Relaxed structures from a DFT study of AlMe3 adsorbed on Ge(111), with one Cl on each top Ge atom

They can include metastable forms and reference structures, such as a clean host or a free molecule. Learned potentials proposed many of the starting structures, and made any amorphous part.

A slab (AlC3Cl9Ge54H18), relaxed in r2SCAN+rVV10 with the first 27 atoms held:
85
Lattice="11.9997 0 0 -5.9999 10.3921 0 0 0 32" pbc="T T F"
H 0 0 5
H 4 0 5
H 8 0 5
H -2 3.464 5
H 2 3.464 5
H 6 3.464 5
H -4 6.928 5
H 0 6.928 5
H 4 6.928 5
Ge 0 0 6.541
Ge 4 0 6.541
Ge 8 0 6.541
Ge -2 3.464 6.541
Ge 2 3.464 6.541
Ge 6 3.464 6.541
Ge -4 6.928 6.541
Ge 0 6.928 6.541
Ge 4 6.928 6.541
Ge 0 2.309 7.357
Ge 4 2.309 7.357
Ge 8 2.309 7.357
Ge -2 5.773 7.357
Ge 2 5.773 7.357
Ge 6 5.773 7.357
Ge -4 9.237 7.357
Ge 0 9.237 7.357
Ge 4 9.237 7.357
Ge 0.002 2.308 9.794
Ge 4.002 2.307 9.793
Ge 8.004 2.308 9.792
Ge -1.992 5.772 9.792
Ge 2.002 5.772 9.794
Ge 6.003 5.772 9.793
Ge -3.997 9.235 9.793
Ge 0.003 9.235 9.793
Ge 4.003 9.235 9.794
Ge 2.003 1.152 10.614
Ge 6.005 1.152 10.61
Ge 10.004 1.151 10.617
Ge 0.006 4.615 10.62
Ge 4.005 4.616 10.611
Ge 8.008 4.618 10.606
Ge -1.996 8.079 10.616
Ge 2.004 8.081 10.617
Ge 6.005 8.08 10.615
Ge 2.003 1.15 13.061
Ge 6.001 1.14 13.057
Ge 10.004 1.151 13.066
Ge 0.005 4.613 13.072
Ge 3.996 4.621 13.059
Ge 8.009 4.614 13.052
Ge -1.998 8.072 13.066
Ge 2.002 8.081 13.066
Ge 6.005 8.079 13.063
Ge -1.995 3.458 13.847
Ge 2.009 3.456 13.847
Ge 6.004 3.458 13.801
Ge 0.006 6.922 13.847
Ge 4.006 6.928 13.842
Ge 8.002 6.918 13.845
Ge -5.994 10.387 13.844
Ge -1.999 10.382 13.837
Ge 2.005 10.389 13.847
Cl 4.019 0.013 15.988
Cl 7.996 0.006 16.001
Cl 2.054 3.451 16.002
Cl 6.111 3.495 15.972
Cl 10 3.455 16
Cl -3.992 6.913 15.999
Cl 0.013 6.921 16
Cl 4.016 6.907 15.993
Cl -5.986 10.386 15.997
H 3.769 4.973 18.411
H 3.692 1.663 18.536
H 8.039 2.403 18.466
H 8.065 4.167 18.566
H 5.302 5.832 18.605
H 5.209 0.76 18.668
Al 5.657 3.293 18.923
C 7.615 3.265 18.989
C 4.702 4.999 18.981
C 4.655 1.62 19.053
H 7.957 3.197 20.029
H 4.426 5.247 20.012
H 4.431 1.402 20.104

A slab (AlC3Cl9Ge54H18), relaxed in r2SCAN+rVV10 with the first 27 atoms held:
85
Lattice="11.9997 0 0 -5.9999 10.3921 0 0 0 32" pbc="T T F"
H 0 0 5
H 4 0 5
H 8 0 5
H -2 3.464 5
H 2 3.464 5
H 6 3.464 5
H -4 6.928 5
H 0 6.928 5
H 4 6.928 5
Ge 0 0 6.541
Ge 4 0 6.541
Ge 8 0 6.541
Ge -2 3.464 6.541
Ge 2 3.464 6.541
Ge 6 3.464 6.541
Ge -4 6.928 6.541
Ge 0 6.928 6.541
Ge 4 6.928 6.541
Ge 0 2.309 7.357
Ge 4 2.309 7.357
Ge 8 2.309 7.357
Ge -2 5.773 7.357
Ge 2 5.773 7.357
Ge 6 5.773 7.357
Ge -4 9.237 7.357
Ge 0 9.237 7.357
Ge 4 9.237 7.357
Ge 0.003 2.307 9.793
Ge 4.002 2.306 9.793
Ge 8.002 2.307 9.794
Ge -1.999 5.771 9.794
Ge 2.001 5.771 9.793
Ge 6.004 5.771 9.793
Ge -3.994 9.236 9.793
Ge 0.002 9.236 9.794
Ge 4.003 9.236 9.793
Ge 2.003 1.151 10.616
Ge 6.003 1.153 10.616
Ge 10.004 1.152 10.615
Ge 0.002 4.616 10.613
Ge 4.004 4.616 10.61
Ge 8.003 4.615 10.617
Ge -1.995 8.078 10.62
Ge 2.004 8.079 10.611
Ge 6.007 8.081 10.609
Ge 2.001 1.144 13.064
Ge 6 1.153 13.064
Ge 10.004 1.152 13.063
Ge 0.003 4.613 13.06
Ge 4 4.607 13.057
Ge 8.003 4.614 13.066
Ge -1.999 8.077 13.072
Ge 1.994 8.086 13.06
Ge 6.005 8.078 13.055
Ge 8.004 0.001 13.84
Ge -1.994 3.459 13.843
Ge 2.002 3.454 13.834
Ge 6.003 3.461 13.845
Ge 0.006 6.919 13.845
Ge 4 6.922 13.81
Ge 8.001 6.921 13.849
Ge -1.995 10.386 13.846
Ge 6.001 10.383 13.844
Cl -1.982 3.46 15.997
Cl 2.017 3.478 15.985
Cl 5.997 3.465 16
Cl 0.05 6.912 16
Cl 7.997 6.915 16.002
Cl 4.106 6.951 15.98
Cl -5.993 10.381 15.998
Cl -1.987 10.385 16
Cl 2.012 10.373 15.991
H 1.605 8.438 18.371
H 1.403 5.106 18.476
H 5.753 5.681 18.513
H 5.857 7.44 18.633
H 3.172 9.225 18.596
H 2.853 4.146 18.805
Al 3.403 6.675 18.935
C 5.356 6.556 19.035
C 2.526 8.422 18.961
C 2.314 5.057 19.079
H 2.24 8.687 19.986
H 1.986 4.926 20.117
H 5.67 6.463 20.081

A slab (AlC3Cl9Ge54H18), relaxed in r2SCAN+rVV10 with the first 27 atoms held:
85
Lattice="11.9997 0 0 -5.9999 10.3921 0 0 0 32" pbc="T T F"
H 0 0 5
H 4 0 5
H 8 0 5
H -2 3.464 5
H 2 3.464 5
H 6 3.464 5
H -4 6.928 5
H 0 6.928 5
H 4 6.928 5
Ge 0 0 6.541
Ge 4 0 6.541
Ge 8 0 6.541
Ge -2 3.464 6.541
Ge 2 3.464 6.541
Ge 6 3.464 6.541
Ge -4 6.928 6.541
Ge 0 6.928 6.541
Ge 4 6.928 6.541
Ge 0 2.309 7.357
Ge 4 2.309 7.357
Ge 8 2.309 7.357
Ge -2 5.773 7.357
Ge 2 5.773 7.357
Ge 6 5.773 7.357
Ge -4 9.237 7.357
Ge 0 9.237 7.357
Ge 4 9.237 7.357
Ge 0.003 2.308 9.794
Ge 4.001 2.304 9.792
Ge 8.002 2.308 9.793
Ge -1.998 5.772 9.793
Ge 2.002 5.77 9.792
Ge 6.003 5.771 9.793
Ge -3.997 9.236 9.794
Ge 0.003 9.237 9.793
Ge 4.003 9.236 9.793
Ge 2.002 1.151 10.619
Ge 6.003 1.153 10.615
Ge 10.005 1.153 10.613
Ge 0.004 4.617 10.616
Ge 4.004 4.613 10.607
Ge 8.004 4.616 10.615
Ge -1.995 8.081 10.615
Ge 2.005 8.079 10.61
Ge 6.004 8.08 10.613
Ge 2.003 1.152 13.07
Ge 6.001 1.157 13.063
Ge 10.005 1.154 13.061
Ge 0.005 4.616 13.064
Ge 4.003 4.612 13.053
Ge 8.005 4.616 13.063
Ge -1.993 8.082 13.064
Ge 1.999 8.086 13.058
Ge 6.013 8.083 13.06
Ge 8.004 0.002 13.835
Ge -1.993 3.461 13.843
Ge 2.006 3.462 13.845
Ge 6.005 3.466 13.843
Ge -3.99 6.923 13.841
Ge 0.007 6.925 13.843
Ge 4.005 6.925 13.81
Ge -5.997 10.387 13.845
Ge -1.994 10.39 13.845
Cl -1.988 3.456 15.996
Cl 2.006 3.457 15.998
Cl 6.001 3.467 15.997
Cl 3.963 6.811 15.979
Cl 0.018 6.927 15.998
Cl 7.99 6.925 15.992
Cl 5.982 10.346 16
Cl -1.988 10.382 15.998
Cl 2.02 10.374 15.986
H 1.954 5.985 18.449
H 6.274 6.406 18.47
H 6.436 8.167 18.462
H 3.693 10.018 18.512
H 3.391 4.987 18.695
H 2.114 9.277 18.81
Al 3.988 7.493 18.947
C 2.871 5.886 19.036
C 5.936 7.327 18.953
C 3.167 9.26 19.099
H 6.313 7.297 19.982
H 2.558 5.702 20.071
H 3.211 9.598 20.142
